Relaxed structures: R-3m PdCoO2(0001) on Fm-3m CdO(100)

5 cells of PdCoO2(0001) on 3 of CdO(100), with [10-10] along [001]; the film is strained by +0.2% and −3.6% in the plane and +0.9% along its normal. The learned potential PET-MAD placed the film on the substrate, for up to three pairs of terminations. DFT then relaxed up to 6 Å on each side of the interface, with the rest of the substrate held and the rest of the film rigid, and the same atoms of each slab alone.

The interface (30 Cd, 10 Co, 50 O and 10 Pd atoms), relaxed in r2SCAN+rVV10:
100
Lattice="3.3274 3.3274 0 -6.6548 3.3274 0 0 0 48" pbc="T T F"
O -3.328 3.326 7.349
O 0 3.326 7.349
O 3.327 3.326 7.349
Cd -1.663 1.662 7.357
Cd -4.99 4.989 7.357
Cd -1.663 4.989 7.357
O -1.668 1.662 9.693
O 1.66 1.662 9.693
Cd -3.33 3.325 9.681
Cd -0.003 3.325 9.681
Cd 3.325 3.325 9.681
O -1.668 4.989 9.693
O 0 0 12.021
Cd -1.664 1.664 12.021
Cd 1.664 1.664 12.021
O -3.327 3.327 12.021
O 0 3.327 12.021
Cd -1.664 4.991 12.021
Cd 0 0 14.374
O -1.664 1.664 14.374
O 1.664 1.664 14.374
Cd -3.327 3.327 14.374
Cd 0 3.327 14.374
O -1.664 4.991 14.374
O 0 0 16.727
Cd -1.664 1.664 16.727
Cd 1.664 1.664 16.727
O -3.327 3.327 16.727
O 0 3.327 16.727
Cd -1.664 4.991 16.727
Cd 0 0 19.08
O -1.664 1.664 19.08
O 1.664 1.664 19.08
Cd -3.327 3.327 19.08
Cd 0 3.327 19.08
O -1.664 4.991 19.08
O 0 0 21.432
Cd -1.664 1.664 21.432
Cd 1.664 1.664 21.432
O -3.327 3.327 21.432
O 0 3.327 21.432
Cd -1.664 4.991 21.432
Cd 0 0 23.785
O -1.664 1.664 23.785
O 1.664 1.664 23.785
Cd -3.327 3.327 23.785
Cd 0 3.327 23.785
O -1.664 4.991 23.785
Cd -1.649 1.649 26.107
Cd -4.99 4.99 26.114
Cd -1.677 5.004 26.107
O -3.316 3.316 26.158
O -0.01 3.337 26.157
O -3.327 6.654 26.153
Cd -3.32 3.321 28.398
Cd -0.005 3.33 28.398
Cd -3.327 6.653 28.487
O -1.59 1.586 28.61
O -4.99 4.988 28.56
O -1.736 5.065 28.613
Pd -1.135 1.131 30.75
Pd -4.99 4.99 30.708
Pd -2.187 5.524 30.75
Pd -3.001 3.004 30.901
Pd -0.323 3.648 30.901
O -1.01 1.002 32.798
O 1.656 1.658 32.772
O -2.325 5.647 32.799
O -2.983 2.996 32.939
O -0.337 3.672 32.939
Co 0.126 2.112 33.817
Co 2.78 2.781 33.777
Co -4.544 3.455 33.817
Co -2.531 1.454 33.865
Co -1.875 4.124 33.867
O 0.564 0.566 34.786
O -1.397 2.577 34.83
O 1.261 3.218 34.804
O -3.438 4.591 34.805
O -0.751 5.26 34.83
Pd 0.576 0.577 36.813
Pd -1.421 2.573 36.813
Pd 1.241 3.239 36.813
Pd -3.417 4.57 36.813
Pd -0.755 5.235 36.813
O 0.573 0.574 38.776
O -1.424 2.57 38.776
O 1.238 3.236 38.776
O -3.42 4.567 38.776
O -0.758 5.232 38.776
Co -0.967 1.031 39.783
Co 1.695 1.696 39.783
Co -2.964 3.027 39.783
Co -0.302 3.693 39.783
Co -2.298 5.689 39.783
O -2.511 1.484 40.671
O 0.151 2.149 40.671
O 2.813 2.815 40.671
O -4.507 3.48 40.671
O -1.845 4.146 40.671

The strained slab of R-3m PdCoO2(0001) alone (10 Co, 20 O and 10 Pd atoms), relaxed in r2SCAN+rVV10:
40
Lattice="3.3274 3.3274 0 -6.6548 3.3274 0 0 0 23.04" pbc="T T F"
Pd -0.976 1.024 6.574
Pd 1.686 1.689 6.574
Pd -2.972 3.02 6.574
Pd -0.31 3.686 6.574
Pd -2.307 5.682 6.574
O -0.997 0.995 8.628
O -2.993 2.991 8.628
O -0.331 3.657 8.628
O -4.99 4.988 8.628
O -2.328 5.653 8.628
Co -2.536 1.451 9.605
Co 0.126 2.117 9.605
Co -4.533 3.448 9.605
Co -1.871 4.113 9.605
Co -3.867 6.11 9.605
O -1.414 2.574 10.59
O 1.248 3.239 10.59
O -6.072 3.905 10.59
O -3.41 4.57 10.59
O -0.749 5.235 10.59
Pd -1.418 2.57 12.595
Pd 1.244 3.235 12.595
Pd -6.076 3.901 12.595
Pd -3.414 4.566 12.595
Pd -0.752 5.232 12.595
O -1.421 2.567 14.558
O 1.241 3.232 14.558
O -6.079 3.898 14.558
O -3.417 4.563 14.558
O -0.756 5.229 14.558
Co -0.965 1.027 15.565
Co -2.961 3.024 15.565
Co -0.299 3.689 15.565
Co -4.957 5.02 15.565
Co -2.296 5.686 15.565
O -2.508 1.48 16.453
O 0.154 2.146 16.453
O -4.505 3.477 16.453
O -1.843 4.142 16.453
O -3.839 6.139 16.453

The interface (30 Cd, 10 Co, 50 O and 10 Pd atoms), relaxed in r2SCAN+rVV10:
100
Lattice="3.3274 3.3274 0 -6.6548 3.3274 0 0 0 48" pbc="T T F"
Cd -1.663 1.662 7.261
O -3.328 3.326 7.254
O 0 3.326 7.254
O 3.327 3.326 7.254
Cd -4.99 4.989 7.261
Cd -1.663 4.989 7.261
O -1.668 1.662 9.597
O 1.66 1.662 9.597
Cd -3.33 3.325 9.585
Cd -0.003 3.325 9.585
Cd 3.325 3.325 9.585
O -1.668 4.989 9.597
O 0 0 11.925
Cd -1.664 1.664 11.925
Cd 1.664 1.664 11.925
O -3.327 3.327 11.925
O 0 3.327 11.925
Cd -1.664 4.991 11.925
Cd 0 0 14.278
O -1.664 1.664 14.278
O 1.664 1.664 14.278
Cd -3.327 3.327 14.278
Cd 0 3.327 14.278
O -1.664 4.991 14.278
O 0 0 16.631
Cd -1.664 1.664 16.631
Cd 1.664 1.664 16.631
O -3.327 3.327 16.631
O 0 3.327 16.631
Cd -1.664 4.991 16.631
Cd 0 0 18.984
O -1.664 1.664 18.984
O 1.664 1.664 18.984
Cd -3.327 3.327 18.984
Cd 0 3.327 18.984
O -1.664 4.991 18.984
O 0 0 21.337
Cd -1.664 1.664 21.337
Cd 1.664 1.664 21.337
O -3.327 3.327 21.337
O 0 3.327 21.337
Cd -1.664 4.991 21.337
Cd 0 0 23.689
O -1.664 1.664 23.689
O 1.664 1.664 23.689
Cd -3.327 3.327 23.689
Cd 0 3.327 23.689
O -1.664 4.991 23.689
O 0.002 0.008 25.992
Cd -1.654 1.664 26.021
Cd 1.664 1.672 26.023
O -3.324 3.332 25.998
O 0.009 3.329 25.992
Cd -1.66 4.996 26.012
O -1.635 1.655 28.224
O 1.655 1.69 28.228
O -1.655 5 28.204
Cd -3.317 3.336 28.437
Cd -6.633 3.326 28.503
Cd -0.001 3.35 28.496
O -3.326 3.283 30.738
O -0.633 3.922 30.745
O -2.687 5.976 30.747
O -1.313 1.276 30.815
O 1.326 1.965 30.82
Co -2.866 1.739 31.717
Co -0.207 2.405 31.743
Co 2.454 3.073 31.744
Co -4.868 3.74 31.718
Co -2.2 4.407 31.695
O 0.26 0.863 32.733
O -1.758 2.88 32.709
O 0.909 3.541 32.731
O -3.727 4.849 32.71
O -1.084 5.522 32.699
Pd 0.251 0.861 34.705
Pd -1.755 2.864 34.694
Pd 0.91 3.529 34.705
Pd -3.741 4.85 34.695
Pd -1.086 5.519 34.69
O 0.243 0.857 36.703
O -1.754 2.854 36.703
O 0.908 3.519 36.703
O -3.75 4.85 36.703
O -1.088 5.516 36.703
Co -1.297 1.315 37.681
Co 1.365 1.98 37.681
Co -3.293 3.311 37.681
Co -0.632 3.977 37.681
Co -2.628 5.973 37.681
O -2.835 1.773 38.639
O -0.173 2.438 38.639
O 2.489 3.104 38.639
O -4.832 3.769 38.639
O -2.17 4.435 38.639
Pd -2.832 1.779 40.719
Pd -0.17 2.445 40.719
Pd 2.492 3.11 40.719
Pd -4.828 3.776 40.719
Pd -2.166 4.441 40.719

The strained slab of R-3m PdCoO2(0001) alone (10 Co, 20 O and 10 Pd atoms), relaxed in r2SCAN+rVV10:
40
Lattice="3.3274 3.3274 0 -6.6548 3.3274 0 0 0 23.04" pbc="T T F"
O -1.312 1.303 6.548
O 1.349 1.968 6.548
O -3.309 3.3 6.548
O -0.647 3.965 6.548
O -2.644 5.961 6.548
Co -2.855 1.756 7.447
Co -0.193 2.421 7.448
Co 2.469 3.087 7.448
Co -4.852 3.752 7.448
Co -2.189 4.418 7.448
O 0.264 0.883 8.456
O -4.394 2.213 8.456
O -1.732 2.879 8.456
O 0.93 3.545 8.456
O -3.728 4.875 8.456
Pd 0.257 0.874 10.434
Pd -4.401 2.205 10.434
Pd -1.74 2.87 10.434
Pd 0.922 3.536 10.434
Pd -3.736 4.867 10.434
O 0.253 0.868 12.439
O -1.744 2.864 12.439
O 0.918 3.53 12.439
O -3.74 4.861 12.439
O -1.078 5.526 12.439
Co -1.287 1.325 13.416
Co 1.375 1.991 13.416
Co -3.283 3.322 13.416
Co -0.621 3.987 13.416
Co -2.618 5.984 13.416
O -2.825 1.783 14.374
O -0.163 2.449 14.374
O 2.499 3.114 14.374
O -4.821 3.78 14.374
O -2.16 4.445 14.374
Pd -2.821 1.79 16.454
Pd -0.16 2.455 16.454
Pd 2.502 3.121 16.454
Pd -4.818 3.786 16.454
Pd -2.156 4.452 16.454
